Relaxed structures from a DFT study of interstitial H in amorphous In-Ga-Zn oxide (In:Ga:Zn = 1:3:6)

They can include metastable forms and reference structures, such as a clean host or a free molecule. Learned potentials proposed many of the starting structures, and made any amorphous part.

A periodic cell (Ga21HIn7O84Zn42, charge +1), relaxed in r2SCAN:
155
Lattice="12.5287 0 0 0 12.5287 0 0 0 12.5287" pbc="T T T"
Zn 9.296 4.337 0.02
O 10.476 5.968 0.037
O 4.625 7.127 0.004
O 4.901 4.166 0.062
O 1.628 5.095 0.137
Zn 11.667 1.831 0.225
O 4.635 12.026 0.213
Zn 3.565 5.532 0.547
In 8.464 8.876 0.507
Ga 9.407 12.188 0.591
O 7.371 5.145 0.837
O 6.537 1.889 0.869
O 10.501 3.174 0.95
O 3.214 9.364 0.993
O 6.613 9.697 1.011
O 9.687 10.451 1.247
Zn 4.972 8.572 1.318
Ga 6.316 3.647 1.367
O 0.152 10.035 1.49
Zn 1.865 2.117 1.624
Zn 1.446 8.467 1.647
Zn 4.933 0.769 1.67
O 0.191 0.959 1.67
O 0.105 6.663 1.784
Zn 1.098 11.762 1.796
Ga 1.225 5.227 2.03
Zn 10.695 6.749 1.986
O 8.791 7.55 2.031
O 9.366 0.642 2.118
O 2.946 5.808 2.334
Ga 11.137 10.198 2.477
O 3.311 1.246 2.552
O 0.964 3.554 2.63
Zn 7.954 5.87 2.571
Ga 9.984 3.413 2.674
Zn 7.015 10.772 2.663
O 6.421 12.501 2.67
Ga 7.736 1.252 2.78
O 8.099 3.132 2.757
O 5.206 3.59 2.784
Zn 11.204 0.797 2.968
O 9.9 5.241 3.029
O 4.985 7.967 3.125
O 10.965 8.574 3.304
Ga 3.494 7.015 3.575
O 1.99 8.136 3.59
O 1.953 11.451 3.584
O 11.373 11.559 3.677
Zn 9.051 8.521 3.805
O 10.957 2.467 3.953
O 7.566 9.684 4.03
Ga 2.749 0.534 4.108
Ga 5.291 4.645 4.192
O 6.989 5.455 4.19
Zn 0.059 8.101 4.389
Zn 5.776 9.056 4.488
Zn 2.574 9.834 4.463
In 0.562 3.086 4.64
O 7.805 1.397 4.67
Zn 7.662 3.41 4.748
O 1.181 1.142 4.898
Zn 10.005 5.703 4.913
O 4.235 5.932 4.9
Zn 0.315 11.735 4.927
O 1.523 4.891 5.322
O 11.69 6.668 5.324
O 4.061 0.495 5.394
O 9.001 7.38 5.383
O 4.26 9.976 5.377
O 0.794 9.619 5.463
O 5.728 3.407 5.645
Zn 7.151 6.727 5.653
O 9.111 4.151 5.795
Zn 10.329 2.572 5.904
Ga 8.018 0.293 6.101
Ga 5.126 1.736 6.183
O 11.892 3.665 6.291
Ga 0.038 5.407 6.344
Zn 2.97 5.596 6.348
H 2.409 8.104 6.317
O 6.384 8.416 6.269
O 8.698 11.15 6.416
Zn 4.702 11.536 6.495
Zn 7.957 9.457 6.651
O 3.04 7.584 6.838
Zn 10.282 7.718 6.827
O 6.327 0.46 6.925
O 9.548 1.091 6.886
O 12.367 11.774 6.933
Zn 4.631 8.743 7.1
Ga 0.261 9.923 7.197
Zn 10.375 11.69 7.308
Zn 5.755 4.403 7.432
O 7.114 5.816 7.365
O 11.117 9.294 7.56
O 10.62 5.987 7.727
O 3.846 4.722 7.842
In 8.966 4.699 7.826
O 0.785 6.22 7.845
O 4.427 2.035 7.889
Zn 0.734 0.58 8.107
O 4.35 10.59 8.146
O 1.294 2.532 8.222
O 8.674 8.447 8.225
O 1.48 9.449 8.438
Ga 3.023 3.072 8.462
O 7.112 3.398 8.496
Zn 1.999 7.614 8.614
Zn 6.15 1.587 8.828
Zn 9.387 1.583 8.801
O 10.117 3.336 8.904
Ga 11.916 6.103 9.03
In 7.158 7.212 8.972
O 5.33 8.134 8.978
O 11.434 0.859 9.108
Zn 2.571 10.823 9.189
O 9.687 11.286 9.265
In 12.072 2.941 9.379
O 1.926 0.009 9.493
In 10.267 9.197 9.551
O 7.822 0.978 9.726
Zn 4.016 5.567 9.704
Ga 5.111 9.813 9.667
O 8.495 5.687 9.812
Zn 7.945 11.606 9.954
Ga 7.284 4.242 10.126
O 2.706 6.81 10.148
O 3.223 3.678 10.238
O 5.921 5.527 10.224
O 11.379 7.405 10.217
O 12.463 4.87 10.31
Ga 11.076 12.069 10.339
O 6.534 10.515 10.484
O 11.747 10.394 10.597
O 5.594 1.887 10.741
O 3.59 9.914 10.778
Zn 9.652 6.672 10.993
O 8.833 8.446 11.094
Zn 1.697 0.73 11.245
O 0.295 2.203 11.229
O 8.073 3.268 11.447
Zn 1.547 3.682 11.381
Ga 7.238 1.568 11.61
Ga 4.239 2.758 11.564
Zn 3.055 8.06 11.559
O 10.681 0.279 11.971
In 0.022 6.412 11.966
Zn 0.377 9.983 12.003
Zn 6.038 5.907 12.135
O 7.865 12.335 12.112
O 1.138 8.173 12.174
Zn 6.256 11.193 12.288
O 2.736 2.062 12.36
Ga 3.318 10.84 12.437
O 1.643 11.596 12.359

A periodic cell (Ga21HIn7O84Zn42, charge +1), relaxed in HSE06:
155
Lattice="12.5287 0 0 0 12.5287 0 0 0 12.5287" pbc="T T T"
Zn 9.296 4.317 0.011
O 10.471 5.951 0.014
O 4.627 7.113 0.009
O 4.886 4.164 0.051
O 1.613 5.093 0.132
Zn 11.666 1.823 0.227
O 4.641 11.988 0.241
In 8.484 8.883 0.522
Zn 3.559 5.527 0.554
Ga 9.397 12.196 0.597
O 6.502 1.899 0.841
O 7.357 5.13 0.84
O 10.493 3.163 0.956
O 3.206 9.335 0.957
O 6.629 9.688 0.997
Zn 4.975 8.565 1.307
O 9.672 10.466 1.27
Ga 6.294 3.642 1.357
O 0.141 10.037 1.487
Zn 1.884 2.116 1.633
Zn 1.427 8.458 1.639
Zn 4.95 0.756 1.672
O 0.206 0.961 1.665
O 0.085 6.645 1.773
Zn 1.095 11.756 1.796
Ga 1.214 5.224 2.017
Zn 10.681 6.718 1.971
O 8.799 7.542 2.022
O 9.377 0.645 2.125
O 2.919 5.83 2.323
Ga 11.135 10.206 2.483
O 3.328 1.245 2.559
O 0.978 3.56 2.639
Zn 7.954 5.856 2.563
Zn 7.038 10.77 2.638
Ga 9.976 3.402 2.675
O 6.455 12.507 2.67
Ga 7.766 1.24 2.825
O 8.096 3.112 2.767
O 5.191 3.631 2.772
Zn 11.224 0.801 2.965
O 9.889 5.226 3.035
O 4.964 7.99 3.12
O 10.961 8.591 3.312
Ga 3.483 7.027 3.559
O 1.979 8.141 3.587
O 1.96 11.459 3.588
O 11.39 11.566 3.672
Zn 9.05 8.514 3.804
O 10.959 2.467 3.947
O 7.563 9.679 4.013
Ga 2.752 0.538 4.107
Ga 5.291 4.658 4.191
O 6.987 5.458 4.192
Zn 0.047 8.112 4.399
Zn 5.776 9.059 4.488
Zn 2.569 9.835 4.46
In 0.572 3.091 4.637
O 7.819 1.398 4.698
Zn 7.658 3.419 4.753
O 1.189 1.155 4.886
Zn 10.018 5.693 4.92
O 4.226 5.943 4.877
Zn 0.321 11.736 4.934
O 1.542 4.866 5.345
O 11.705 6.656 5.326
O 4.055 0.504 5.399
O 9.017 7.377 5.385
O 4.257 9.977 5.377
O 0.792 9.626 5.473
O 5.718 3.408 5.635
Zn 7.175 6.724 5.66
O 9.108 4.146 5.808
Zn 10.331 2.571 5.895
Ga 8.015 0.301 6.129
Ga 5.117 1.742 6.185
O 11.892 3.676 6.258
Ga 0.059 5.402 6.339
Zn 2.99 5.606 6.342
H 2.42 8.106 6.327
O 6.391 8.412 6.262
O 8.681 11.157 6.429
Zn 4.684 11.538 6.489
Zn 7.957 9.454 6.671
O 3.045 7.586 6.847
Zn 10.289 7.709 6.838
O 6.322 0.479 6.93
O 9.551 1.091 6.899
O 12.362 11.775 6.94
Zn 4.641 8.744 7.098
Ga 0.255 9.93 7.202
Zn 10.367 11.691 7.312
Zn 5.757 4.391 7.429
O 7.122 5.805 7.366
O 11.118 9.291 7.568
O 10.606 5.983 7.733
O 3.847 4.72 7.839
In 8.971 4.693 7.83
O 0.768 6.229 7.845
O 4.415 2.05 7.88
Zn 0.724 0.583 8.128
O 4.358 10.588 8.143
O 1.28 2.543 8.24
O 8.675 8.448 8.242
O 1.476 9.458 8.434
Ga 3.012 3.079 8.458
O 7.116 3.4 8.496
Zn 1.985 7.619 8.613
Zn 6.144 1.591 8.827
Zn 9.392 1.593 8.809
O 10.128 3.344 8.905
In 7.164 7.202 8.948
Ga 11.905 6.097 9.026
O 5.365 8.146 8.974
O 11.432 0.862 9.134
Zn 2.582 10.821 9.184
O 9.69 11.283 9.272
In 12.069 2.94 9.402
O 1.932 0.007 9.493
In 10.275 9.201 9.556
O 7.822 0.987 9.73
Zn 4.014 5.565 9.698
Ga 5.118 9.814 9.661
O 8.487 5.697 9.811
Zn 7.949 11.621 9.955
Ga 7.286 4.25 10.118
O 2.727 6.829 10.138
O 3.221 3.676 10.231
O 5.923 5.521 10.219
O 11.376 7.404 10.205
O 12.455 4.873 10.304
Ga 11.068 12.064 10.348
O 6.531 10.533 10.469
O 11.74 10.395 10.603
O 5.578 1.87 10.732
O 3.602 9.918 10.77
Zn 9.65 6.693 10.984
O 8.873 8.476 11.124
Zn 1.702 0.725 11.247
O 0.295 2.207 11.236
O 8.059 3.27 11.437
Zn 1.557 3.675 11.384
Ga 7.222 1.573 11.603
Ga 4.239 2.757 11.553
Zn 3.048 8.061 11.568
O 10.676 0.267 11.98
In 0.009 6.399 11.96
Zn 0.375 9.976 12.003
Zn 6.027 5.89 12.129
O 7.863 12.349 12.117
O 1.114 8.154 12.169
Zn 6.264 11.186 12.275
O 2.74 2.064 12.352
Ga 3.319 10.827 12.43
O 1.652 11.586 12.359

A periodic cell (Ga21In7O84Zn42), relaxed in r2SCAN:
154
Lattice="12.5287 0 0 0 12.5287 0 0 0 12.5287" pbc="T T T"
Zn 9.313 4.333 0.017
O 10.47 5.969 0.042
O 4.894 4.173 0.085
O 1.643 5.1 0.137
Zn 11.686 1.821 0.241
O 4.653 12.037 0.193
In 8.468 8.862 0.52
Zn 3.563 5.563 0.552
Ga 9.413 12.175 0.599
O 7.361 5.147 0.84
O 6.556 1.885 0.869
O 10.522 3.174 0.955
O 3.227 9.403 1.029
O 6.614 9.688 1.012
Zn 4.955 8.567 1.329
O 9.692 10.44 1.256
Ga 6.317 3.643 1.362
O 0.158 10.03 1.499
Zn 1.883 2.099 1.635
Zn 4.945 0.759 1.668
O 0.212 0.936 1.677
Zn 1.489 8.49 1.667
O 0.103 6.641 1.773
Zn 1.138 11.737 1.832
Ga 1.239 5.222 2.033
Zn 10.703 6.743 2.002
O 8.794 7.536 2.041
O 9.378 0.641 2.118
O 2.952 5.818 2.346
Ga 11.146 10.183 2.489
O 3.314 1.196 2.554
O 0.984 3.544 2.629
Zn 7.971 5.847 2.579
Ga 10.007 3.407 2.681
Zn 7.016 10.76 2.67
O 6.438 12.493 2.663
Ga 7.748 1.251 2.778
O 8.124 3.127 2.759
O 5.238 3.526 2.799
Zn 11.222 0.788 2.971
O 9.915 5.232 3.045
O 4.981 7.952 3.131
O 10.971 8.555 3.311
Ga 3.486 7.011 3.624
O 1.974 8.124 3.596
O 1.976 11.391 3.615
O 11.357 11.552 3.681
Zn 9.061 8.505 3.818
O 10.979 2.457 3.955
O 7.575 9.667 4.03
Ga 2.765 0.473 4.117
Ga 5.306 4.608 4.189
O 7.009 5.424 4.196
Zn 0.078 8.082 4.417
Zn 5.773 9.049 4.489
In 0.609 3.066 4.648
Zn 2.551 9.747 4.626
O 7.825 1.388 4.668
Zn 7.684 3.402 4.756
O 1.19 1.11 4.883
Zn 10.042 5.681 4.94
O 4.278 5.901 4.882
Zn 0.313 11.706 4.927
O 1.609 4.831 5.348
O 11.729 6.626 5.325
O 4.302 10.019 5.347
O 4.069 0.49 5.409
O 9.018 7.352 5.386
O 0.705 9.677 5.438
Zn 7.152 6.72 5.646
O 5.751 3.388 5.656
O 9.13 4.133 5.811
Zn 10.359 2.564 5.911
Ga 8.03 0.297 6.109
Ga 5.125 1.731 6.201
O 11.916 3.664 6.279
Ga 0.124 5.385 6.327
O 6.383 8.404 6.274
Zn 3.011 5.729 6.371
O 8.691 11.147 6.426
Zn 4.717 11.521 6.507
O 3.042 7.602 6.75
Zn 7.925 9.467 6.667
O 6.345 0.466 6.938
O 9.566 1.082 6.89
Zn 10.254 7.724 6.855
O 12.364 11.78 6.957
Zn 4.568 8.647 7.054
Ga 0.268 9.915 7.205
Zn 10.382 11.654 7.305
Zn 5.76 4.408 7.43
O 7.127 5.812 7.365
O 11.103 9.309 7.561
O 3.863 4.697 7.837
In 8.97 4.695 7.84
O 10.582 6.023 7.777
O 4.422 2.008 7.907
O 0.785 6.176 7.856
Zn 0.735 0.57 8.127
O 4.336 10.582 8.146
O 1.298 2.524 8.236
O 8.668 8.466 8.238
Zn 2.091 7.633 8.416
Ga 3.028 3.078 8.456
O 7.12 3.397 8.498
O 1.42 9.463 8.502
Zn 6.16 1.59 8.83
Zn 9.41 1.572 8.805
O 10.129 3.332 8.906
Ga 11.93 6.114 9.034
In 7.162 7.209 8.971
O 5.347 8.121 9.003
O 11.439 0.868 9.137
Zn 2.57 10.813 9.183
O 9.697 11.29 9.272
In 12.084 2.949 9.393
O 1.929 0.004 9.513
In 10.278 9.198 9.564
Ga 5.114 9.806 9.645
O 7.834 0.98 9.733
Zn 3.995 5.601 9.661
O 8.476 5.685 9.834
Zn 7.953 11.605 9.952
Ga 7.266 4.233 10.137
O 2.671 6.84 10.065
O 3.216 3.683 10.24
O 5.897 5.504 10.228
O 11.385 7.409 10.235
O 12.451 4.875 10.33
Ga 11.082 12.069 10.354
O 6.529 10.53 10.467
O 11.73 10.392 10.641
O 5.614 1.926 10.744
O 3.605 9.913 10.783
Zn 9.655 6.67 10.99
O 8.841 8.449 11.105
O 0.308 2.206 11.246
Zn 1.712 0.731 11.26
Zn 1.552 3.692 11.382
O 8.086 3.268 11.451
Zn 3.046 8.054 11.481
Ga 7.253 1.565 11.612
Ga 4.241 2.778 11.561
O 10.681 0.285 11.983
In 0.03 6.424 11.977
Zn 0.399 9.982 12.015
Zn 6.025 5.91 12.131
O 7.875 12.326 12.113
O 1.167 8.175 12.196
Zn 6.265 11.176 12.281
O 2.755 2.059 12.37
Ga 3.334 10.842 12.435
O 1.656 11.597 12.375
O 4.612 7.145 12.51

A periodic cell (Ga21In7O84Zn42), relaxed in HSE06:
154
Lattice="12.5287 0 0 0 12.5287 0 0 0 12.5287" pbc="T T T"
Zn 9.319 4.31 0.005
O 10.464 5.951 0.02
O 4.873 4.173 0.074
O 1.625 5.097 0.131
Zn 11.685 1.813 0.241
O 4.659 12.006 0.218
In 8.485 8.872 0.535
Zn 3.55 5.561 0.552
Ga 9.405 12.185 0.604
O 6.519 1.897 0.839
O 7.34 5.134 0.845
O 10.515 3.163 0.961
O 3.222 9.381 1
O 6.629 9.682 1
Ga 6.29 3.639 1.35
Zn 4.957 8.56 1.322
O 9.679 10.454 1.274
O 0.149 10.034 1.496
Zn 1.901 2.1 1.643
Zn 4.962 0.752 1.671
O 0.224 0.941 1.672
Zn 1.479 8.489 1.658
O 0.08 6.621 1.758
Zn 1.133 11.735 1.829
Ga 1.227 5.22 2.02
Zn 10.688 6.715 1.988
O 8.798 7.529 2.031
O 9.389 0.642 2.123
O 2.925 5.841 2.33
Ga 11.145 10.19 2.492
O 3.328 1.193 2.56
O 0.998 3.551 2.64
Zn 7.967 5.834 2.57
Zn 7.037 10.762 2.646
Ga 9.999 3.397 2.682
O 6.471 12.505 2.665
Ga 7.781 1.24 2.825
O 8.123 3.107 2.77
O 5.225 3.554 2.791
Zn 11.24 0.793 2.969
O 9.903 5.219 3.049
O 4.961 7.971 3.129
O 10.967 8.571 3.314
Ga 3.476 7.018 3.608
O 1.965 8.128 3.592
O 1.978 11.402 3.619
O 11.371 11.558 3.675
Zn 9.059 8.499 3.817
O 10.98 2.458 3.949
O 7.571 9.665 4.011
Ga 2.765 0.48 4.116
Ga 5.306 4.615 4.188
O 7.004 5.427 4.196
Zn 0.066 8.094 4.424
Zn 5.774 9.053 4.49
In 0.617 3.072 4.647
Zn 2.546 9.751 4.614
O 7.846 1.389 4.697
Zn 7.682 3.41 4.761
O 1.197 1.126 4.875
Zn 10.054 5.674 4.943
O 4.261 5.9 4.855
Zn 0.316 11.707 4.932
O 11.742 6.617 5.327
O 4.298 10.018 5.348
O 4.065 0.497 5.411
O 1.621 4.808 5.371
O 9.033 7.352 5.388
O 0.705 9.683 5.448
O 5.744 3.385 5.647
Zn 7.176 6.718 5.653
O 9.129 4.132 5.824
Zn 10.358 2.563 5.9
Ga 8.03 0.304 6.137
Ga 5.118 1.734 6.202
O 11.913 3.675 6.248
Ga 0.139 5.381 6.327
O 6.393 8.402 6.267
Zn 3.028 5.726 6.368
O 8.678 11.153 6.439
Zn 4.699 11.522 6.502
Zn 7.928 9.464 6.691
O 3.063 7.586 6.774
O 6.342 0.483 6.942
O 9.569 1.084 6.905
Zn 10.261 7.716 6.867
O 12.358 11.781 6.963
Zn 4.578 8.649 7.053
Ga 0.261 9.923 7.209
Zn 10.375 11.661 7.313
Zn 5.766 4.396 7.427
O 7.137 5.802 7.367
O 11.106 9.304 7.573
O 3.869 4.688 7.836
In 8.977 4.69 7.843
O 10.574 6.016 7.784
O 4.409 2.014 7.898
O 0.77 6.18 7.857
Zn 0.727 0.573 8.145
O 4.347 10.583 8.147
O 1.285 2.534 8.25
O 8.674 8.463 8.255
Zn 2.081 7.637 8.417
Ga 3.019 3.08 8.452
O 7.127 3.399 8.498
O 1.423 9.474 8.491
Zn 6.153 1.593 8.829
Zn 9.412 1.585 8.815
O 10.14 3.34 8.909
In 7.17 7.2 8.949
Ga 11.923 6.109 9.033
O 5.385 8.134 9.003
O 11.437 0.87 9.16
Zn 2.581 10.813 9.179
O 9.7 11.284 9.281
In 12.081 2.946 9.412
O 1.936 0.003 9.511
In 10.289 9.201 9.57
Ga 5.122 9.809 9.642
O 7.832 0.989 9.737
Zn 3.993 5.596 9.651
O 8.469 5.696 9.832
Zn 7.958 11.62 9.955
Ga 7.271 4.242 10.127
O 2.691 6.851 10.061
O 3.212 3.678 10.232
O 5.899 5.496 10.225
O 11.385 7.406 10.227
O 12.443 4.875 10.326
Ga 11.076 12.064 10.362
O 6.528 10.547 10.455
O 11.728 10.393 10.643
O 5.599 1.915 10.734
O 3.616 9.916 10.778
Zn 9.653 6.69 10.984
O 8.88 8.477 11.135
O 0.307 2.208 11.249
Zn 1.717 0.726 11.26
O 8.074 3.271 11.441
Zn 1.557 3.686 11.381
Zn 3.04 8.057 11.486
Ga 7.236 1.572 11.606
Ga 4.238 2.778 11.55
O 10.678 0.272 11.99
In 0.017 6.412 11.973
Zn 0.398 9.975 12.015
Zn 6.01 5.896 12.124
O 7.873 12.342 12.118
O 1.147 8.158 12.192
Zn 6.273 11.173 12.27
O 2.757 2.063 12.363
Ga 3.336 10.833 12.431
O 1.665 11.588 12.373
O 4.611 7.135 12.515

A periodic cell (Ga21HIn7O84Zn42, charge +1), relaxed in r2SCAN:
155
Lattice="12.5287 0 0 0 12.5287 0 0 0 12.5287" pbc="T T T"
Zn 9.265 4.342 0.02
O 1.523 5.055 0.135
O 10.445 5.971 0.074
Zn 11.663 1.827 0.233
O 4.66 6.979 0.158
O 4.612 11.922 0.284
In 8.451 8.85 0.481
Ga 9.408 12.164 0.592
O 7.441 5.17 0.774
O 6.571 1.831 0.934
O 10.47 3.162 0.945
O 3.213 9.229 0.976
O 6.609 9.669 1.014
Zn 4.026 5.235 1.119
O 9.682 10.423 1.226
Ga 6.466 3.629 1.324
Zn 5.012 8.502 1.357
O 0.151 9.981 1.478
Zn 4.9 0.707 1.677
O 0.223 0.955 1.661
Zn 1.897 2.086 1.681
Zn 1.407 8.38 1.671
O 0.062 6.675 1.816
Zn 1.076 11.722 1.782
Ga 1.191 5.226 1.977
Zn 10.665 6.77 2.027
O 8.768 7.572 2.046
O 9.352 0.637 2.108
O 2.824 5.979 2.325
O 5.159 4.163 2.526
Ga 11.134 10.184 2.456
Zn 7.923 5.888 2.558
Ga 7.709 1.216 2.749
O 3.427 1.416 2.672
O 8.026 3.143 2.732
Ga 9.954 3.421 2.667
O 1.019 3.566 2.657
Zn 6.98 10.737 2.659
O 6.381 12.466 2.723
Zn 11.209 0.82 2.943
O 9.864 5.24 3.034
O 4.957 7.992 3.186
O 10.941 8.586 3.323
O 2.026 11.471 3.514
Ga 3.439 7.073 3.642
O 1.946 8.182 3.645
O 11.396 11.575 3.612
Zn 9.032 8.544 3.817
O 10.945 2.477 3.927
Ga 2.776 0.535 4.112
O 7.552 9.706 4.069
Ga 5.331 4.739 4.209
O 7.038 5.483 4.239
Zn 0.046 8.148 4.415
Zn 5.777 9.057 4.537
Zn 2.538 9.866 4.51
O 7.842 1.398 4.639
In 0.612 3.106 4.656
Zn 7.682 3.398 4.756
O 1.178 1.136 4.858
Zn 10.015 5.708 4.918
O 4.221 5.973 4.911
Zn 0.302 11.776 4.903
O 11.71 6.678 5.317
O 4.034 0.461 5.448
O 1.587 4.894 5.383
O 9.018 7.388 5.382
O 0.719 9.759 5.406
O 4.234 9.97 5.412
O 5.717 3.376 5.548
Zn 7.18 6.762 5.718
O 9.13 4.137 5.78
Zn 10.362 2.57 5.883
Ga 8.044 0.301 6.08
Ga 5.115 1.718 6.189
O 11.901 3.7 6.249
Ga 0.077 5.43 6.334
O 6.387 8.449 6.339
Zn 3.025 5.618 6.413
O 8.743 11.171 6.416
Zn 4.738 11.517 6.54
Zn 7.957 9.504 6.659
Zn 10.311 7.746 6.799
O 6.345 0.436 6.891
O 9.557 1.117 6.885
O 12.369 11.831 6.946
Zn 4.544 8.733 7.029
Ga 0.272 9.988 7.171
Zn 10.396 11.75 7.333
Zn 5.825 4.34 7.422
O 7.156 5.804 7.399
O 3.474 7.242 7.406
O 11.172 9.282 7.564
O 10.596 6.009 7.702
O 3.948 4.628 7.846
In 9.009 4.656 7.813
O 4.465 1.988 7.908
O 0.751 6.238 7.871
Zn 0.782 0.585 8.132
O 1.333 2.523 8.194
O 8.728 8.485 8.204
O 4.409 10.488 8.17
O 1.5 9.501 8.399
Ga 3.074 3.067 8.513
O 7.184 3.334 8.463
Zn 1.924 7.671 8.458
Zn 6.176 1.533 8.835
Zn 9.428 1.592 8.82
O 10.194 3.328 8.892
Ga 11.854 6.099 9.028
Zn 4.374 6.262 9.041
In 7.334 7.206 9.033
O 11.462 0.853 9.132
O 5.465 8.002 9.246
Zn 2.63 10.798 9.225
O 9.717 11.283 9.274
In 12.15 2.939 9.401
In 10.308 9.203 9.539
O 1.972 12.51 9.515
O 7.862 0.957 9.726
Ga 5.137 9.729 9.712
O 8.586 5.613 9.828
Zn 7.967 11.584 9.946
Ga 7.315 4.205 10.093
O 5.978 5.496 10.115
O 2.771 6.767 10.13
O 11.356 7.409 10.227
O 3.137 3.543 10.286
O 12.455 4.891 10.288
H 2.344 5.929 10.358
Ga 11.106 12.063 10.358
O 6.532 10.534 10.481
O 11.763 10.381 10.616
O 5.587 1.735 10.756
O 3.597 9.795 10.796
Zn 9.657 6.67 11.023
O 8.78 8.416 11.052
Zn 1.742 0.68 11.279
O 0.319 2.147 11.254
Ga 4.248 2.701 11.514
O 8.041 3.227 11.453
Zn 1.604 3.561 11.537
Ga 7.24 1.519 11.611
Zn 3.092 7.894 11.783
O 10.685 0.266 11.987
Zn 6.004 5.843 11.993
In 12.483 6.352 12.001
Zn 0.403 9.905 11.992
O 7.862 12.303 12.122
O 1.135 8.084 12.151
Zn 6.248 11.171 12.286
O 2.801 1.971 12.438
Ga 3.313 10.728 12.446
O 1.659 11.523 12.361
O 5.045 4.053 12.498

A periodic cell (Ga21HIn7O84Zn42, charge +1), relaxed in HSE06:
155
Lattice="12.5287 0 0 0 12.5287 0 0 0 12.5287" pbc="T T T"
Zn 9.269 4.33 0.015
O 1.474 5.044 0.125
O 10.442 5.964 0.053
Zn 11.662 1.822 0.228
O 4.667 6.972 0.161
O 4.619 11.896 0.302
In 8.47 8.864 0.503
Ga 9.402 12.174 0.594
O 7.438 5.155 0.776
O 6.57 1.835 0.928
O 10.467 3.158 0.95
O 3.209 9.216 0.955
O 6.623 9.664 1.004
Zn 4.053 5.247 1.142
O 9.674 10.441 1.247
Ga 6.463 3.623 1.32
Zn 5.014 8.502 1.351
O 0.142 9.987 1.477
Zn 4.915 0.691 1.684
O 0.23 0.958 1.656
Zn 1.906 2.087 1.688
Zn 1.386 8.373 1.665
O 0.049 6.665 1.813
Zn 1.073 11.721 1.784
Ga 1.183 5.225 1.962
Zn 10.658 6.748 2.015
O 8.775 7.566 2.04
O 9.357 0.645 2.106
O 2.808 5.991 2.301
O 5.167 4.168 2.527
Ga 11.134 10.194 2.463
Zn 7.929 5.876 2.553
Zn 6.996 10.739 2.644
O 3.431 1.397 2.671
O 8.027 3.136 2.737
Ga 9.95 3.416 2.667
O 1.036 3.577 2.668
O 6.405 12.472 2.728
Ga 7.726 1.218 2.766
Zn 11.217 0.824 2.939
O 9.862 5.23 3.041
O 4.936 8.002 3.181
O 10.939 8.603 3.328
O 2.021 11.479 3.528
Ga 3.426 7.075 3.623
O 1.938 8.182 3.642
O 11.407 11.583 3.611
Zn 9.032 8.537 3.817
O 10.944 2.479 3.92
O 7.544 9.693 4.05
Ga 2.773 0.541 4.117
Ga 5.332 4.739 4.21
O 7.031 5.484 4.238
Zn 0.035 8.156 4.421
Zn 5.775 9.053 4.535
Zn 2.531 9.864 4.508
O 7.855 1.399 4.649
In 0.621 3.114 4.654
Zn 7.682 3.401 4.759
O 1.182 1.154 4.853
Zn 10.027 5.701 4.925
O 4.203 5.966 4.882
Zn 0.304 11.776 4.91
O 11.722 6.671 5.324
O 1.601 4.873 5.405
O 9.03 7.388 5.387
O 0.718 9.758 5.418
O 4.232 9.97 5.409
O 4.023 0.471 5.457
O 5.71 3.373 5.543
Zn 7.201 6.756 5.722
O 9.126 4.135 5.793
Zn 10.361 2.569 5.872
Ga 8.042 0.306 6.089
Ga 5.11 1.72 6.19
O 11.899 3.712 6.218
Ga 0.095 5.427 6.331
O 6.391 8.441 6.333
Zn 3.047 5.619 6.411
O 8.725 11.173 6.419
Zn 4.729 11.517 6.533
Zn 7.96 9.496 6.679
Zn 10.32 7.737 6.811
O 6.34 0.444 6.883
O 9.556 1.115 6.888
Zn 4.548 8.736 7.021
O 12.364 11.83 6.951
Ga 0.262 9.992 7.176
Zn 10.385 11.747 7.332
Zn 5.826 4.323 7.426
O 7.161 5.788 7.397
O 3.482 7.244 7.409
O 11.166 9.284 7.573
O 10.583 6.005 7.709
In 9.014 4.651 7.816
O 4.464 2.005 7.903
O 3.951 4.629 7.851
O 0.737 6.25 7.867
Zn 0.775 0.586 8.151
O 1.325 2.532 8.213
O 8.724 8.483 8.227
O 4.417 10.48 8.166
Zn 1.925 7.671 8.447
O 1.497 9.503 8.39
Ga 3.069 3.073 8.513
O 7.191 3.336 8.467
Zn 6.169 1.539 8.843
Zn 9.428 1.597 8.818
O 10.2 3.33 8.888
Ga 11.847 6.099 9.022
Zn 4.37 6.267 9.049
In 7.329 7.188 9.001
O 11.46 0.856 9.148
Zn 2.635 10.79 9.22
O 5.486 7.998 9.258
O 9.718 11.28 9.278
In 12.145 2.939 9.414
In 10.312 9.208 9.547
O 1.978 12.504 9.514
O 7.86 0.964 9.729
Ga 5.142 9.725 9.706
O 8.579 5.627 9.827
Zn 7.969 11.595 9.947
Ga 7.323 4.211 10.088
O 5.982 5.488 10.111
O 2.769 6.777 10.132
O 11.355 7.41 10.214
O 3.143 3.539 10.284
O 12.444 4.892 10.274
H 2.34 5.945 10.359
Ga 11.098 12.06 10.361
O 6.526 10.548 10.464
O 11.759 10.384 10.617
O 5.58 1.73 10.762
O 3.607 9.801 10.79
Zn 9.652 6.697 11.014
O 8.827 8.457 11.092
Zn 1.746 0.677 11.278
O 0.317 2.15 11.252
O 8.035 3.228 11.444
Ga 4.249 2.705 11.514
Zn 1.611 3.557 11.527
Ga 7.234 1.525 11.61
Zn 3.083 7.892 11.792
O 10.681 0.257 11.989
Zn 5.998 5.829 11.988
In 12.468 6.344 11.99
Zn 0.4 9.903 11.993
O 7.861 12.312 12.124
O 1.114 8.071 12.15
Zn 6.254 11.164 12.273
O 2.8 1.981 12.432
Ga 3.316 10.722 12.44
O 1.668 11.517 12.363
O 5.042 4.049 12.502
